Relaxed surfaces of GeLi (I41/amd)

Miller indices refer to the conventional cell with roughly a = 4.0 Å, c = 23.2 Å. A slab's termination, or an adsorbate's site, needn't be the most stable one. Unless it was free, the lattice is the bulk crystal's, which may come from another functional.

A (001) slab (6 Ge and 6 Li atoms), relaxed in r2SCAN:
12
Lattice="4.029 0 0 0 4.029 0 0 0 23.927" pbc="T T F"
Li 0 0 6.942
Ge 2.015 2.015 7.385
Ge 2.015 0 9.054
Li 0 2.015 9.126
Ge 0 0 10.878
Li 2.015 2.015 11.119
Li 0 2.015 12.808
Ge 2.015 0 13.049
Li 2.015 2.015 14.801
Ge 0 0 14.873
Ge 0 2.015 16.542
Li 2.015 0 16.985

A (116) slab (30 Ge and 30 Li atoms), relaxed in r2SCAN:
60
Lattice="5.6979 0 0 0 14.4074 0 0 0 23.4395" pbc="T T F"
Li 5.584 4.855 6.91
Li 1.539 12.059 6.91
Li 2.973 0.141 6.995
Li 1.647 2.583 7.029
Li 4.149 7.345 6.995
Li 5.475 9.786 7.029
Ge 0.151 0.091 7.183
Ge 4.554 2.261 7.162
Ge 2.775 5.162 7.222
Ge 1.273 7.295 7.183
Ge 2.568 9.465 7.162
Ge 4.348 12.366 7.222
Ge 5.644 3.222 9.316
Ge 1.478 10.426 9.316
Ge 1.538 0.595 9.354
Li 2.84 3.057 9.364
Li 1.328 5.514 9.43
Ge 4.18 5.523 9.384
Ge 5.585 7.799 9.354
Li 4.282 10.26 9.364
Li 0.097 12.717 9.43
Ge 2.942 12.726 9.384
Li 4.356 0.727 9.456
Li 2.767 7.93 9.456
Li 5.668 1.341 11.666
Ge 1.363 3.823 11.72
Li 4.292 3.823 11.72
Ge 2.789 6.038 11.667
Li 1.454 8.544 11.666
Ge 0.062 11.027 11.72
Li 2.83 11.027 11.72
Ge 4.333 13.242 11.667
Ge 2.789 1.608 11.772
Li 5.668 6.306 11.774
Ge 4.333 8.812 11.772
Li 1.454 13.51 11.774
Li 1.328 2.133 14.009
Li 4.356 6.92 13.984
Li 0.097 9.337 14.009
Li 2.767 14.124 13.984
Ge 4.18 2.124 14.056
Ge 5.644 4.425 14.124
Li 2.84 4.59 14.075
Ge 1.538 7.052 14.085
Ge 2.942 9.328 14.056
Ge 1.478 11.629 14.124
Li 4.282 11.794 14.075
Ge 5.585 14.256 14.085
Ge 2.775 2.485 16.218
Ge 4.348 9.688 16.218
Ge 1.273 0.352 16.256
Ge 4.554 5.386 16.278
Ge 0.151 7.556 16.256
Ge 2.568 12.59 16.278
Li 4.149 0.302 16.444
Li 1.647 5.064 16.41
Li 2.973 7.506 16.444
Li 5.475 12.268 16.41
Li 5.584 2.792 16.53
Li 1.539 9.995 16.53

A (118) slab (36 Ge and 36 Li atoms), relaxed in r2SCAN:
72
Lattice="5.6979 0 0 2.849 16.26 0 0 0 26.0558" pbc="T T F"
Li 5.783 10.998 7.074
Ge 2.876 11.413 7.315
Li 4.258 13.574 7.356
Ge 7.052 13.489 7.495
Ge 8.325 15.655 7.833
Li 5.524 15.97 7.774
Li 4.396 1.964 7.926
Ge 1.496 2.201 8.273
Li 5.834 4.396 8.356
Ge 3.016 4.319 8.522
Li 2.582 9.075 8.638
Li 4.477 6.81 8.693
Ge 1.723 6.465 8.793
Ge 5.573 9.338 9.243
Ge 4.211 11.489 9.507
Li 7.087 11.511 9.522
Ge 5.692 13.76 9.752
Li 2.841 13.823 9.89
Li 4.296 16.127 10.132
Ge 7.169 16.245 10.095
Li 2.962 2.252 10.511
Ge 5.807 2.282 10.48
Ge 4.418 4.511 10.74
Li 1.529 4.648 10.85
Ge 2.806 7.174 11.031
Li 5.697 6.948 11.075
Ge 7.043 9.421 11.403
Li 4.159 9.424 11.467
Ge 2.747 11.683 11.801
Li 5.621 11.887 11.89
Li 7.119 14.115 12.126
Ge 4.303 14.344 12.338
Ge 2.91 0.296 12.583
Li 5.668 0.288 12.56
Ge 1.492 2.478 12.801
Li 4.298 2.734 12.941
Li 2.824 4.97 13.115
Ge 5.631 5.226 13.255
Li 1.454 7.416 13.496
Ge 4.213 7.409 13.472
Ge 5.668 9.62 13.718
Li 2.852 9.85 13.93
Li 4.35 12.078 14.165
Ge 7.225 12.281 14.254
Li 5.812 14.54 14.589
Ge 2.928 14.544 14.653
Ge 4.317 0.531 15.025
Li 1.425 0.756 14.981
Li 5.593 3.057 15.206
Ge 2.705 3.193 15.316
Li 4.161 5.453 15.545
Ge 1.316 5.423 15.576
Li 5.676 7.838 15.923
Ge 2.802 7.719 15.961
Li 7.131 10.142 16.166
Ge 4.279 10.204 16.304
Li 2.884 12.454 16.534
Ge 5.76 12.475 16.549
Ge 4.398 14.627 16.813
Ge 5.399 1.24 17.263
Li 2.646 0.895 17.363
Li 7.389 14.89 17.418
Ge 4.107 3.385 17.534
Li 1.288 3.309 17.7
Ge 5.627 5.503 17.783
Li 2.727 5.74 18.129
Ge 1.647 8.309 18.223
Li 4.448 7.994 18.282
Ge 2.919 10.475 18.561
Li 5.714 10.391 18.7
Ge 7.096 12.551 18.741
Li 4.188 12.966 18.982

A (114) slab (24 Ge and 24 Li atoms), relaxed in r2SCAN:
48
Lattice="5.6979 0 0 2.849 12.9224 0 0 0 24.0148" pbc="T T F"
Li 1.35 2.423 6.978
Ge 4.244 2.189 7.235
Li 2.799 0.034 7.34
Ge 5.671 0.117 7.535
Li 4.271 10.502 7.738
Ge 7.115 10.883 7.908
Li 2.514 8.28 8.197
Ge 5.322 7.998 8.446
Ge 5.445 3.653 8.837
Li 6.899 5.808 8.778
Ge 4.029 5.882 8.796
Li 2.691 3.38 9.276
Ge 1.463 0.932 9.574
Li 4.295 1.156 9.753
Ge 5.73 11.639 9.98
Li 2.86 11.651 10.019
Ge 4.331 9.431 10.42
Li 7.115 9.232 10.459
Ge 2.775 6.714 10.906
Li 5.623 6.962 10.987
Li 4.34 4.538 11.296
Ge 1.386 4.63 11.509
Li 5.718 2.148 11.758
Ge 2.799 2.45 11.879
Ge 7.172 12.537 12.136
Li 4.253 12.839 12.257
Ge 2.887 10.357 12.506
Li 5.631 10.448 12.719
Li 4.349 8.024 13.028
Ge 7.196 8.273 13.109
Ge 5.64 5.556 13.595
Li 2.856 5.755 13.556
Li 1.414 3.336 13.995
Ge 4.241 3.348 14.035
Li 2.828 0.908 14.262
Ge 5.66 1.133 14.441
Li 7.28 11.606 14.739
Ge 5.942 9.104 15.218
Li 3.072 9.179 15.237
Ge 4.526 11.334 15.178
Ge 4.649 6.988 15.569
Li 1.76 6.707 15.818
Ge 2.856 4.104 16.107
Li 5.7 4.485 16.277
Ge 1.451 1.947 16.48
Li 4.324 2.03 16.675
Ge 5.727 12.797 16.78
Li 2.923 12.564 17.037
